Relaxed crystal structures

MnMo2O7 (R-3), relaxed in r2SCAN+U:
{"group": "R-3", "cell": {"a": 5.536, "c": 22.161}, "sites": [["Mn", "3a", 0, 0, 0], ["Mo", "6c", 0, 0, 0.4152], ["O", "3b", 0, 0, 0.5], ["O", "18f", 0.273, 0.3452, 0.0557]]}

MnCr2O7 (R-3), relaxed in r2SCAN+U:
{"group": "R-3", "cell": {"a": 5.242, "c": 20.947}, "sites": [["Mn", "3a", 0, 0, 0], ["Cr", "6c", 0, 0, 0.417], ["O", "3b", 0, 0, 0.5], ["O", "18f", 0.2846, 0.3543, 0.0581]]}

MnSe2O7 (R-3), relaxed in r2SCAN+U:
{"group": "R-3", "cell": {"a": 5.294, "c": 20.332}, "sites": [["Mn", "3a", 0, 0, 0], ["Se", "6c", 0, 0, 0.414], ["O", "3b", 0, 0, 0.5], ["O", "18f", 0.2999, 0.3541, 0.0614]]}
